Relaxed surfaces of BaW6Cl11Br3 (R3)

Miller indices refer to the conventional cell with roughly a = 9.8 Å, c = 24.2 Å. A slab's termination, or an adsorbate's site, needn't be the most stable one. Unless it was free, the lattice is the bulk crystal's, which may come from another functional.

A (01-12) slab (2 Ba, 6 Br, 22 Cl and 12 W atoms), relaxed in r2SCAN with the first 20 atoms held:
42
Lattice="9.8218 0 0 0 9.594 0 0 0 30.8771" pbc="T T F"
W 8.936 7.56 12.419
W 8.326 0.495 12.566
Cl 2.876 0.184 12.93
Br 7.745 5.305 12.976
Cl 6.292 1.715 13.23
Cl 1.17 6.747 13.591
W 0.607 9.18 13.807
Cl 0 2.012 13.879
Cl 8.111 8.586 14.558
Br 3.355 3.997 14.761
Cl 1.464 9.194 16.116
Cl 6.612 4.659 16.44
Cl 4.911 1.638 17.119
W 4.302 4.062 17.192
Cl 3.746 6.502 17.401
Br 8.544 1.871 17.663
Cl 6.977 7.78 18.046
Cl 2.039 3.461 18.076
W 6.405 3.155 18.43
W 5.8 5.683 18.579
Br 8.358 9.038 7.944
Cl 1.719 0.087 9.589
Cl 0.011 6.657 10.268
W 9.213 9.089 10.321
Cl 8.66 1.947 10.551
Br 3.663 6.865 10.84
Cl 2.097 3.206 11.171
Cl 6.948 8.49 11.225
W 1.498 8.18 11.572
W 0.893 1.114 11.717
Ba 4.867 4.147 12.051
Ba 0.032 8.713 18.688
W 4.02 2.537 19.284
W 3.412 5.065 19.422
Cl 7.794 4.753 19.774
Br 2.776 0.3 19.875
Cl 1.347 6.306 20.039
Cl 6.079 1.712 20.449
W 5.518 4.16 20.677
Cl 4.896 6.596 20.726
Cl 3.189 3.572 21.408
Cl 6.312 4.224 22.906

A (10-14) slab (3 Ba, 9 Br, 33 Cl and 18 W atoms), relaxed in r2SCAN with the first 33 atoms held:
63
Lattice="9.8218 0 0 0 13.73 0 0 0 32.8263" pbc="T T F"
W 1.495 13.264 12.509
Cl 6.977 6.021 12.694
W 8.936 0.405 13.103
Cl 4.911 8.754 13.804
Br 3.633 12.541 13.818
Cl 1.17 1.604 13.876
Cl 3.746 5.42 13.993
Cl 1.381 8.116 14.123
Cl 0 12.005 14.07
W 5.8 6.625 14.772
Br 7.745 1.037 15.338
W 3.415 7.492 15.364
Cl 7.787 7.867 15.663
Cl 6.612 4.521 15.867
Cl 6.375 11.071 16.14
W 5.517 8.764 16.232
W 4.302 5.293 16.438
Ba 4.911 0.029 16.53
Br 3.355 2.865 16.585
Cl 3.2 9.534 16.8
Cl 2.039 6.196 17.01
W 6.405 6.56 17.303
Cl 2.066 13.047 17.489
W 4.025 7.431 17.897
Cl 0 2.05 18.598
Br 8.544 5.837 18.613
Cl 6.081 8.63 18.67
Cl 8.657 12.446 18.787
Cl 6.292 1.412 18.918
Cl 4.911 5.302 18.864
W 0.889 13.651 19.566
Br 2.834 8.064 20.132
W 8.326 0.788 20.158
Cl 2.024 12.815 7.958
Cl 0.009 1.764 9.023
Cl 8.646 12.143 9.204
Cl 6.387 1.115 9.338
W 0.892 13.345 9.968
W 8.318 0.484 10.568
Cl 2.87 0.871 10.891
Cl 1.704 11.218 11.071
Cl 1.347 4.171 11.32
W 0.601 1.747 11.446
W 9.215 12.005 11.63
Br 8.28 9.508 11.681
Ba 9.747 6.745 11.897
Cl 8.109 2.525 12.043
Cl 6.955 12.888 12.219
Cl 2.873 1.174 20.447
Cl 1.708 11.545 20.646
W 0.608 2.058 21.028
Cl 1.483 4.41 20.968
Ba 0.085 7.028 21.142
W 9.221 12.32 21.233
Br 8.383 9.77 21.432
Cl 8.114 2.852 21.576
Cl 6.955 13.196 21.785
W 1.504 13.586 22.104
W 8.929 0.73 22.699
Br 3.559 12.925 23.432
Cl 1.173 1.937 23.456
Cl 9.812 12.324 23.654
Br 7.712 1.328 24.833

A (01-15) slab (3 Ba, 9 Br, 33 Cl and 18 W atoms), relaxed in r2SCAN with the first 36 atoms held:
63
Lattice="9.8218 0 0 4.9109 16.1513 0 0 0 31.4609" pbc="T T F"
Cl 11.887 14.825 12.481
W 8.326 11.778 12.576
Cl 12.698 11.341 12.774
Cl 4.911 2.192 13.108
W 10.428 10.427 13.314
Ba 4.911 15.355 13.55
Br 8.544 2.172 13.699
Cl 8.111 9.57 13.741
Cl 6.292 12.599 13.695
Cl 6.612 5.216 13.777
W 4.302 4.356 14.204
Cl 9.822 12.593 14.409
Cl 2.039 3.437 14.748
W 6.405 3.009 14.94
Br 7.745 15.958 14.991
W 4.025 2.084 15.445
Cl 3.746 6.476 15.43
Cl 11.286 9.459 15.41
W 5.8 5.234 16.148
Br 13.177 14.015 16.051
Cl 6.081 0.85 16.16
Cl 6.977 7.359 16.556
W 3.415 4.312 16.652
Cl 7.787 3.875 16.849
Cl 4.911 10.877 17.184
W 5.517 2.961 17.389
Ba 9.822 7.889 17.626
Cl 3.2 2.104 17.816
Cl 11.203 5.133 17.771
Br 8.544 10.858 17.775
Cl 6.612 13.901 17.853
W 4.302 13.042 18.28
Cl 4.911 5.127 18.485
Cl 11.861 12.122 18.824
W 6.405 11.695 19.015
Br 2.834 8.492 19.066
Br 8.34 12.802 7.954
Cl 9.791 9.643 9.044
Br 3.538 9.531 9.692
Cl 11.521 12.666 9.698
W 9.193 11.81 10.114
Cl 6.934 10.902 10.701
W 11.31 10.449 10.851
Br 7.7 7.333 10.957
W 8.92 9.533 11.375
Cl 8.643 13.961 11.375
W 10.706 12.681 12.05
Br 3.466 5.29 12.05
Cl 10.98 8.306 12.124
Ba 9.817 15.409 19.231
Cl 6.254 1.883 19.535
W 4.022 10.776 19.526
Cl 13.613 15.212 19.469
Cl 6.076 9.543 20.244
W 5.817 13.922 20.218
Cl 7.192 15.958 20.62
W 13.237 13.034 20.709
Cl 7.814 12.556 20.911
W 5.507 11.664 21.478
Cl 11.152 14.059 21.614
Cl 12.987 10.852 21.888
Cl 4.893 13.868 22.541
Cl 6.284 10.778 23.529
